Relaxed point defects in ZrHf2N4 (I-42d)

Each is one defect in a periodic cell, named by the atoms that it adds and removes. Nearby atoms may have rearranged, and its site needn't be the most stable one. Unless it was free, the lattice is the bulk crystal's, which may come from another functional.

One N vacancy (Hf32N63Zr16), relaxed in r2SCAN:
111
Lattice="6.7298 6.7298 -6.7319 13.4597 13.4597 0 0 -13.4597 13.4638" pbc="T T T"
N 6.289 5.489 -4.636
N 13.026 12.227 -4.644
N 9.647 7.975 -3.775
N 16.398 14.689 -3.75
Zr 3.372 3.369 -3.344
N 12.212 9.659 -2.95
N 18.955 16.374 -2.942
Hf 5.895 5.046 -2.531
Hf 12.622 11.783 -2.534
N 7.951 6.303 -2.09
N 14.703 13.024 -2.106
Zr 10.064 6.748 -1.661
Zr 16.829 13.451 -1.682
N 2.933 2.124 -1.264
N 9.544 8.871 -1.227
Hf 5.051 2.521 -0.835
Hf 8.423 4.197 -0.844
Hf 11.773 9.261 -0.847
Hf 15.138 10.931 -0.841
N 7.173 2.112 -0.405
N 6.294 4.603 -0.414
N 13.886 8.864 -0.412
N 13.024 11.342 -0.417
Zr 6.718 6.679 -0.023
Zr 13.458 6.735 0.004
Zr 13.468 13.464 -0.009
Zr 20.183 13.451 0.003
N 4.606 0.432 0.418
N 8.854 6.31 0.408
N 11.338 7.178 0.43
N 15.583 13.018 0.417
Hf 2.53 1.683 0.838
Hf 10.934 5.051 0.841
Hf 17.655 11.765 0.844
Hf 9.321 8.413 0.896
Hf 15.98 8.409 0.853
N 4.602 2.928 1.267
N 8.856 3.81 1.265
N 11.334 9.66 1.27
N 15.589 10.531 1.27
Zr 6.73 3.362 1.683
Zr 13.459 10.088 1.685
N 6.281 -1.211 2.105
N 7.168 1.243 2.104
N 13.021 5.485 2.112
N 13.906 7.965 2.104
Hf 1.688 -0.845 2.523
Hf 8.416 -0.814 2.531
Hf 5.039 0.837 2.529
Hf 8.414 5.887 2.514
Hf 15.143 5.898 2.527
Hf 11.795 7.546 2.551
N 9.654 1.239 2.949
N 16.398 7.971 2.947
N 3.799 -1.24 2.953
N 10.535 5.484 2.95
Zr 3.368 -3.364 3.37
Zr 10.092 3.372 3.357
N 1.241 -2.922 3.782
N 12.23 2.906 3.793
N 7.972 3.803 3.778
N 18.956 9.671 3.783
Hf 5.876 -1.66 4.219
Hf 7.559 1.689 4.21
Hf 12.649 5.015 4.228
Hf 14.303 8.411 4.216
N 7.957 -0.43 4.638
N 14.716 6.292 4.643
N 5.465 0.456 4.652
N 12.238 7.143 4.652
Zr 10.09 -0.011 5.049
Zr 16.85 6.746 5.032
N 2.93 -4.598 5.459
N 3.799 -2.111 5.463
N 9.653 2.126 5.466
N 10.541 4.595 5.469
Hf 5.054 -4.195 5.889
Hf 8.405 -2.53 5.889
Hf 11.717 2.498 5.878
Hf 15.199 4.261 5.891
N 7.178 -4.601 6.304
N 6.285 -2.12 6.322
N 13.066 4.5 6.331
N 4.615 -6.286 7.134
N 8.857 -0.438 7.148
N 11.344 0.451 7.127
N 15.588 6.289 7.149
Hf 2.526 -5.048 7.566
Hf 10.923 -1.684 7.58
Hf 17.687 5.055 7.577
N 4.605 -3.802 8.003
N 8.851 -2.925 8.006
N 11.35 2.916 7.998
N 15.555 3.77 7.967
Zr 6.727 -3.353 8.409
Zr 13.462 3.415 8.459
N 13.914 1.279 8.729
N 7.169 -5.486 8.832
Hf 11.794 0.862 9.225
Hf 5.035 -5.892 9.252
N 3.792 -7.981 9.671
N 10.533 -1.238 9.678
Zr 10.083 -3.364 10.093
N 1.246 -9.653 10.512
N 7.96 -2.93 10.534
Hf 7.534 -5.059 10.885
Hf 14.298 1.679 10.929
N 12.237 0.458 11.341
N 5.483 -6.294 11.361
N 3.803 -8.855 12.195
N 10.564 -2.115 12.185
